Relaxed point defects in TiSi2 (Fddd)

Each is one defect in a periodic cell, named by the atoms that it adds and removes. Nearby atoms may have rearranged, and its site needn't be the most stable one. Unless it was free, the lattice is the bulk crystal's, which may come from another functional.

Zn in place of one Si atom (Si31Ti16Zn), relaxed in r2SCAN:
48
Lattice="-4.7774 8.2286 0 -4.7774 -8.2286 0 4.7774 0 8.5234" pbc="T T T"
Ti -4.175 -7.251 1.065
Zn -4.176 -4.439 1.067
Ti -6.593 -3.068 1.061
Ti -1.755 -3.067 1.075
Si -4.174 -1.751 1.068
Si -6.558 -0.311 1.067
Si -1.793 -0.311 1.068
Ti -4.174 1.037 1.067
Si -6.62 2.413 1.066
Si -1.73 2.413 1.068
Si -4.175 3.794 1.068
Si -4.175 6.477 1.068
Si -2.999 -6.464 3.186
Si -2.99 -3.802 3.206
Si -5.355 -2.405 3.18
Si -0.595 -2.377 3.205
Ti -2.983 -1.022 3.197
Si -5.371 0.323 3.195
Si -0.596 0.315 3.2
Si -2.972 1.748 3.184
Ti -5.372 3.083 3.192
Si -2.98 4.427 3.199
Ti -2.98 7.203 3.194
Ti -0.609 3.076 3.254
Ti -1.787 -7.192 5.328
Si -1.787 -4.413 5.329
Ti -4.177 -3.076 5.335
Ti 0.604 -3.077 5.324
Si -1.786 -1.734 5.33
Si -4.181 -0.313 5.325
Si 0.608 -0.313 5.332
Ti -1.786 1.044 5.328
Si -4.18 2.381 5.311
Si 0.607 2.383 5.347
Si -1.787 3.816 5.329
Si -1.787 6.493 5.33
Ti -2.965 3.074 7.405
Si -0.576 -6.463 7.47
Si -0.583 -3.802 7.452
Si -2.976 -2.376 7.455
Si 1.783 -2.405 7.479
Ti -0.588 -1.023 7.463
Si -2.975 0.314 7.456
Si 1.799 0.324 7.463
Si -0.6 1.748 7.473
Ti 1.799 3.084 7.466
Si -0.594 4.427 7.46
Ti -0.592 7.202 7.464
